Relaxed point defects in Rb8PbSn3Te12 (C2)

Each is one defect in a periodic cell, named by the atoms that it adds and removes. Nearby atoms may have rearranged, and its site needn't be the most stable one. Unless it was free, the lattice is the bulk crystal's, which may come from another functional.

One Te vacancy (Pb3Rb24Sn9Te35), relaxed in HSE06+D3(BJ):
71
Lattice="-8.6645 0 8.663 -4.2921 -11.5914 -8.6749 4.2921 -11.5914 8.6749" pbc="T T T"
Te -2.865 -9.804 -5.787
Sn -4.297 -11.779 -4.386
Sn -4.311 -7.865 -4.332
Te -5.729 -9.848 -2.916
Te -2.702 -13.264 -2.747
Te -2.674 -6.371 -2.713
Te -6.958 -13.321 -1.694
Te -2.738 -17.996 -1.582
Te -1.434 -9.812 -1.469
Rb -0.039 -23.135 0.033
Rb -0.075 -19.66 0.035
Rb -0.016 -16.012 -0.021
Rb -4.332 -15.279 0.029
Pb -8.633 -11.794 -0.027
Rb -4.316 -11.603 -0.012
Rb -4.299 -8.107 -0.037
Sn -8.638 -7.887 -0.008
Rb -4.352 -4.427 0.058
Te -2.913 -21.434 1.462
Te -7.173 -9.778 1.458
Te -5.96 -18.039 1.636
Te -1.62 -6.411 1.605
Te -10.316 -13.298 1.659
Te -1.666 -13.31 1.677
Te -5.925 -13.274 2.732
Te -5.936 -6.469 2.673
Te -1.634 -1.72 2.701
Te -1.604 -17.921 2.758
Te -2.878 -9.841 2.88
Rb -8.563 -4.448 4.215
Rb -4.293 -19.694 4.312
Rb -8.667 -15.257 4.323
Rb -0.022 -15.247 4.341
Sn -4.286 -11.795 4.331
Rb -8.641 -11.578 4.321
Rb -8.647 -8.094 4.336
Sn -4.321 -7.905 4.333
Rb -4.457 -3.611 4.333
Rb -4.378 -16.061 4.363
Rb -0.043 -11.537 4.363
Rb -0.067 -8.07 4.407
Rb -0.035 -4.454 4.374
Te -5.743 -9.864 5.768
Te -2.786 -6.318 5.906
Te -7.062 -18.048 5.955
Te -2.695 -13.318 5.958
Te -7.16 -1.685 6.02
Te -6.973 -13.321 6.986
Te -7.028 -6.416 7.038
Te -2.724 -17.991 7.062
Te -5.817 -21.359 7.191
Te -1.474 -9.847 7.242
Pb 0.17 -12.02 8.476
Rb -4.309 -8.093 8.62
Sn -8.665 -7.889 8.644
Rb -4.345 -15.244 8.717
Pb -8.613 -11.803 8.698
Rb -4.322 -11.607 8.677
Sn -0.047 -7.953 8.686
Rb -4.317 -4.426 8.693
Rb -8.568 -3.726 8.73
Te -7.193 -9.743 10.157
Te -5.987 -18.015 10.275
Te -1.698 -13.287 10.329
Te -6.048 -13.267 11.448
Te -5.997 -6.465 11.382
Te -2.891 -9.877 11.523
Sn -4.347 -11.781 12.969
Rb -0.063 -11.601 12.991
Sn -4.326 -7.925 12.956
Te -5.794 -9.848 14.43
